Relaxed point defects in NbSi (Cmcm)

Each is one defect in a periodic cell, named by the atoms that it adds and removes. Nearby atoms may have rearranged, and its site needn't be the most stable one. Unless it was free, the lattice is the bulk crystal's, which may come from another functional.

As in place of one Nb atom (AsNb23Si24), relaxed in r2SCAN:
48
Lattice="0 9.4079 0 5.2664 -4.7039 -7.4319 -5.2664 4.7039 -7.4319" pbc="T T T"
As 0.006 1.995 -13.932
Si 0.005 4.293 -13.933
Si 1.676 0.778 -12.103
Nb -1.698 3.371 -12.136
Nb 1.708 3.372 -12.136
Nb 0.005 8.105 -12.097
Si -1.666 10.186 -12.103
Si 0.005 5.544 -11.995
Si 1.789 -0.769 -10.238
Si 0.005 3.921 -10.233
Nb -1.76 6.008 -10.16
Nb 1.77 6.008 -10.159
Si -1.778 8.639 -10.238
Nb 0.006 1.305 -10.081
Nb -1.739 3.308 -8.368
Nb 1.75 3.308 -8.369
Si 0.005 5.39 -8.359
Nb 0.005 8.02 -8.414
Nb 3.569 -1.333 -8.297
Si 1.79 0.691 -8.347
Si -3.59 5.482 -8.331
Si 3.601 5.482 -8.331
Nb -3.558 8.076 -8.298
Si -1.78 10.1 -8.347
Si 1.735 -0.81 -6.501
Nb 0.005 1.273 -6.501
Nb 3.472 1.394 -6.501
Si 0.006 3.886 -6.501
Si -3.499 3.985 -6.501
Si 3.51 3.985 -6.501
Nb -1.675 5.982 -6.501
Nb 1.686 5.982 -6.501
Si -1.725 8.598 -6.501
Nb -3.462 10.802 -6.5
Si 1.79 0.691 -4.655
Si -1.779 10.099 -4.655
Nb -1.739 3.308 -4.634
Nb 1.75 3.308 -4.633
Si 0.005 5.389 -4.643
Nb 0.005 8.02 -4.589
Nb 0.005 1.305 -2.921
Si 1.789 -0.769 -2.764
Si 0.005 3.921 -2.769
Nb -1.759 6.008 -2.843
Nb 1.769 6.008 -2.844
Si -1.778 8.639 -2.764
Si 0.005 5.544 -1.008
Nb 0.005 8.105 -0.905

As in place of one Si atom (AsNb24Si23), relaxed in r2SCAN:
48
Lattice="0 9.4079 0 5.2664 -4.7039 -7.4319 -5.2664 4.7039 -7.4319" pbc="T T T"
Nb 0 1.286 -13.935
As 0 3.873 -13.935
Si 1.75 0.751 -12.095
Si -1.75 10.159 -12.095
Nb -1.773 3.381 -11.963
Nb 1.773 3.381 -11.963
Si 0 5.478 -12.023
Nb 0 8.073 -12.044
Si 1.734 -0.719 -10.234
Nb 0 1.349 -10.222
Si 0 3.982 -10.19
Nb -1.767 6.058 -10.195
Nb 1.767 6.058 -10.195
Si -1.734 8.689 -10.234
Nb 3.494 -1.323 -8.475
Nb -3.494 8.085 -8.475
Si 1.757 0.748 -8.356
Nb -1.759 3.37 -8.403
Nb 1.759 3.37 -8.403
Nb 0 8.088 -8.391
Si -1.757 10.156 -8.356
Si -3.516 5.455 -8.343
Si 0 5.462 -8.338
Si 3.516 5.455 -8.343
Si 1.776 -0.775 -6.503
Nb 0 1.316 -6.503
Nb 3.529 1.285 -6.503
Si -3.504 3.912 -6.503
Si 0 3.928 -6.503
Si 3.504 3.912 -6.503
Nb -1.764 6.03 -6.503
Nb 1.764 6.03 -6.503
Si -1.776 8.633 -6.503
Nb -3.529 10.693 -6.503
Si 0 5.462 -4.667
Si 1.757 0.748 -4.65
Nb -1.759 3.37 -4.603
Nb 1.759 3.37 -4.603
Nb 0 8.088 -4.615
Si -1.757 10.156 -4.65
Si 1.734 -0.719 -2.772
Nb 0 1.349 -2.784
Si 0 3.982 -2.815
Nb -1.767 6.058 -2.81
Nb 1.767 6.058 -2.81
Si -1.734 8.689 -2.772
Si 0 5.478 -0.983
Nb 0 8.073 -0.962
